Relaxed structures: Fm-3m TbTe(100) on Fm-3m Co(111)

4 cells of TbTe(100) on 14 of Co(111), with [011] along [1-21]; the film is strained by −0.3% and −1.3% in the plane and +0.4% along its normal. The learned potential PET-MAD placed the film on the substrate, for up to three pairs of terminations. DFT then relaxed up to 6 Å on each side of the interface, with the rest of the substrate held and the rest of the film rigid, and the same atoms of each slab alone.

The interface (84 Co, 16 Tb and 16 Te atoms), relaxed in r2SCAN+rVV10:
116
Lattice="0 4.2894 0 -17.3353 0 0 0 0 35.84" pbc="T T F"
Co -16.097 0.715 6.873
Co -13.621 0.715 6.873
Co -11.144 0.715 6.873
Co -8.668 0.715 6.873
Co -6.191 0.715 6.873
Co -3.715 0.715 6.873
Co -1.238 0.715 6.873
Co -14.859 2.86 6.873
Co -12.382 2.86 6.873
Co -9.906 2.86 6.873
Co -7.429 2.86 6.873
Co -4.953 2.86 6.873
Co -2.477 2.86 6.873
Co 0 2.86 6.873
Co -14.859 1.43 8.896
Co -12.382 1.43 8.896
Co -9.906 1.43 8.896
Co -7.429 1.43 8.896
Co -4.953 1.43 8.896
Co -2.477 1.43 8.896
Co 0 1.43 8.896
Co -16.097 3.575 8.896
Co -13.621 3.575 8.896
Co -11.144 3.575 8.896
Co -8.668 3.575 8.896
Co -6.191 3.575 8.896
Co -3.715 3.575 8.896
Co -1.238 3.575 8.896
Co -14.859 0 10.918
Co -12.382 0 10.918
Co -9.906 0 10.918
Co -7.429 0 10.918
Co -4.953 0 10.918
Co -2.477 0 10.918
Co 0 0 10.918
Co -16.097 2.145 10.918
Co -13.621 2.145 10.918
Co -11.144 2.145 10.918
Co -8.668 2.145 10.918
Co -6.191 2.145 10.918
Co -3.715 2.145 10.918
Co -1.238 2.145 10.918
Co -16.098 0.713 12.929
Co -13.617 0.719 12.93
Co -11.144 0.717 12.931
Co -8.672 0.719 12.93
Co -6.191 0.713 12.929
Co -3.72 0.711 12.928
Co -1.233 0.711 12.928
Co -17.333 2.862 12.93
Co -14.852 2.862 12.932
Co -12.383 2.866 12.933
Co -9.905 2.866 12.933
Co -7.436 2.862 12.932
Co -4.955 2.862 12.93
Co -2.476 2.856 12.928
Co -17.331 1.435 14.941
Co -14.866 1.422 14.942
Co -12.372 1.449 14.945
Co -9.916 1.449 14.946
Co -7.423 1.421 14.943
Co -4.957 1.434 14.941
Co -2.477 1.399 14.942
Co -16.083 3.56 14.954
Co -13.616 3.59 14.97
Co -11.144 3.584 14.96
Co -8.672 3.59 14.97
Co -6.205 3.559 14.954
Co -3.71 3.553 14.955
Co -1.242 3.553 14.956
Co -12.387 0.028 16.943
Co -9.902 0.028 16.942
Co -3.723 2.106 16.936
Co -1.231 2.106 16.936
Co -13.628 2.154 16.887
Co -8.66 2.153 16.888
Co -4.949 4.274 16.871
Co -0.004 4.274 16.872
Co -16.127 2.139 16.963
Co -6.161 2.138 16.963
Co -11.144 2.199 16.976
Co -2.477 4.215 16.968
Co -14.861 4.268 16.976
Co -7.427 4.267 16.976
Te -11.15 1.026 19.272
Te -15.45 1.087 19.309
Te -6.849 1.088 19.309
Te -2.481 1.142 19.281
Tb -13.284 3.203 19.437
Tb -9.015 3.204 19.436
Tb -4.676 3.242 19.392
Tb -0.286 3.242 19.393
Tb -15.481 1.081 22.294
Tb -11.149 1.07 22.258
Tb -6.816 1.081 22.294
Tb -2.481 1.088 22.278
Te -13.312 3.22 22.61
Te -8.986 3.221 22.61
Te -4.648 3.227 22.584
Te -0.314 3.227 22.584
Te -15.482 1.079 25.37
Te -11.149 1.079 25.37
Te -6.815 1.079 25.37
Te -2.481 1.079 25.37
Tb -13.316 3.219 25.903
Tb -8.982 3.219 25.903
Tb -4.648 3.219 25.903
Tb -0.315 3.219 25.903
Tb -15.483 1.078 28.326
Tb -11.15 1.078 28.326
Tb -6.816 1.078 28.326
Tb -2.482 1.078 28.326
Te -13.316 3.223 29.013
Te -8.982 3.223 29.013
Te -4.649 3.223 29.013
Te -0.315 3.223 29.013

The strained slab of Fm-3m TbTe(100) alone (16 Tb and 16 Te atoms), relaxed in r2SCAN+rVV10:
32
Lattice="0 4.2894 0 -17.3353 0 0 0 0 23.04" pbc="T T F"
Te -15.482 1.069 6.466
Te -11.148 1.069 6.465
Te -6.815 1.069 6.466
Te -2.481 1.069 6.466
Tb -13.315 3.214 7.211
Tb -8.982 3.214 7.211
Tb -4.648 3.214 7.211
Tb -0.314 3.214 7.211
Tb -15.483 1.069 9.586
Tb -11.149 1.069 9.585
Tb -6.815 1.07 9.585
Tb -2.481 1.069 9.585
Te -13.316 3.214 10.228
Te -8.982 3.214 10.228
Te -4.648 3.214 10.228
Te -0.315 3.214 10.228
Te -15.485 1.072 12.89
Te -11.151 1.072 12.89
Te -6.817 1.072 12.89
Te -2.483 1.072 12.89
Tb -13.318 3.213 13.424
Tb -8.984 3.213 13.424
Tb -4.651 3.213 13.424
Tb -0.317 3.213 13.424
Tb -15.486 1.072 15.847
Tb -11.152 1.072 15.847
Tb -6.818 1.072 15.847
Tb -2.484 1.072 15.847
Te -13.318 3.216 16.534
Te -8.985 3.216 16.534
Te -4.651 3.216 16.534
Te -0.317 3.216 16.534
